Relaxed structures: P-4m2 HgCdTe2(001) [zincblende (100)] on R-3m AgScO2(01-12)

2 cells of HgCdTe2(001) on 2 of AgScO2(01-12), with [110] along [2-1-10]; the film is strained by −0.9% and −1.8% in the plane and +2.0% along its normal. The learned potential PET-MAD placed the film on the substrate, for up to three pairs of terminations. DFT then relaxed up to 6 Å on each side of the interface, with the rest of the substrate held and the rest of the film rigid, and the same atoms of each slab alone.

The interface (14 Ag, 8 Cd, 8 Hg, 28 O, 14 Sc and 16 Te atoms), relaxed in r2SCAN+rVV10:
88
Lattice="6.3988 0 0 0 6.4604 0 0 0 57.6" pbc="T T F"
O 3.198 3.623 7.237
O 6.398 3.623 7.237
Ag 3.199 1.649 7.816
Ag 6.398 1.649 7.816
Sc 1.601 4.682 7.827
Sc 4.8 4.682 7.827
O 0 6.079 8.262
O 3.2 6.079 8.262
O 1.6 4.469 9.84
O 4.8 4.469 9.84
Sc 0 5.757 10.346
Sc 3.199 5.757 10.346
Ag 1.601 2.486 10.422
Ag 4.8 2.486 10.422
O 1.601 0.5 10.957
O 4.8 0.5 10.957
O 0 5.272 12.416
O 3.199 5.272 12.416
Sc 1.6 0.061 13.007
Sc 4.799 0.061 13.007
Ag 0 3.292 13.007
Ag 3.199 3.292 13.007
O 0 1.311 13.598
O 3.199 1.311 13.598
O 1.6 6.064 15.071
O 4.799 6.064 15.071
Sc 0 0.854 15.662
Sc 3.199 0.854 15.662
Ag 1.6 4.084 15.662
Ag 4.799 4.084 15.662
O 1.6 2.103 16.253
O 4.799 2.103 16.253
O 0 0.396 17.727
O 3.199 0.396 17.727
Sc 1.6 1.646 18.317
Sc 4.799 1.646 18.317
Ag 0 4.876 18.317
Ag 3.199 4.876 18.317
O 0 2.896 18.908
O 3.199 2.896 18.908
O 1.604 1.193 20.371
O 4.798 1.202 20.371
Ag 1.596 5.669 20.942
Ag 4.804 5.68 20.919
Sc 0.01 2.407 20.972
Sc 3.193 2.418 20.976
O 1.598 3.687 21.523
O 4.805 3.696 21.484
O 6.396 2.062 23.047
O 3.21 2.08 23.054
Ag 6.387 0.047 23.539
Ag 3.204 0.063 23.475
Sc 4.823 3.435 23.481
Sc 1.582 3.406 23.562
O 3.217 4.545 24.072
O 6.393 4.521 24.072
Hg 3.246 4.892 26.517
Te 5.115 0.313 26.725
Te 1.449 2.936 26.835
Cd 0.078 4.914 28.412
Cd 3.346 1.622 28.527
Te 1.704 0.001 30.136
Te 4.919 3.3 30.138
Hg 0.107 1.643 31.8
Hg 3.306 4.873 31.8
Te 4.906 0.028 33.48
Te 1.706 3.258 33.48
Cd 3.306 1.643 35.145
Cd 0.107 4.873 35.145
Te 1.706 0.028 36.81
Te 4.906 3.258 36.81
Hg 0.107 1.643 38.49
Hg 3.306 4.873 38.49
Te 4.906 0.028 40.169
Te 1.706 3.258 40.169
Cd 3.306 1.643 41.834
Cd 0.107 4.873 41.834
Te 1.706 0.028 43.499
Te 4.906 3.258 43.499
Hg 0.107 1.643 45.179
Hg 3.306 4.873 45.179
Te 4.92 0.031 46.857
Te 1.7 3.246 46.857
Cd 3.309 1.638 48.52
Cd 0.115 4.873 48.527
Te 4.651 3.509 50.244
Te 1.964 6.235 50.254
Hg 0.103 1.638 50.366

The strained slab of P-4m2 HgCdTe2(001) [zincblende (100)] alone (8 Cd, 8 Hg and 16 Te atoms), relaxed in r2SCAN+rVV10:
32
Lattice="6.3988 0 0 0 6.4604 0 0 0 38.4" pbc="T T F"
Hg 3.314 4.875 7.324
Te 5.166 0.279 7.455
Te 1.46 3.011 7.453
Cd 3.311 1.644 9.168
Cd 0.112 4.874 9.175
Te 1.729 0.013 10.846
Te 4.904 3.263 10.846
Hg 0.12 1.639 12.513
Hg 3.319 4.869 12.513
Te 4.919 0.024 14.193
Te 1.72 3.254 14.193
Cd 3.319 1.639 15.858
Cd 0.12 4.869 15.858
Te 1.72 0.024 17.523
Te 4.919 3.254 17.523
Hg 0.12 1.639 19.202
Hg 3.319 4.869 19.202
Te 4.919 0.024 20.882
Te 1.72 3.254 20.882
Cd 3.319 1.639 22.547
Cd 0.12 4.869 22.547
Te 1.72 0.024 24.212
Te 4.919 3.254 24.212
Hg 0.12 1.639 25.892
Hg 3.319 4.869 25.892
Te 4.933 0.027 27.57
Te 1.713 3.242 27.569
Cd 3.322 1.634 29.233
Cd 0.128 4.869 29.24
Te 4.664 3.505 30.956
Te 1.977 6.231 30.967
Hg 0.116 1.633 31.079
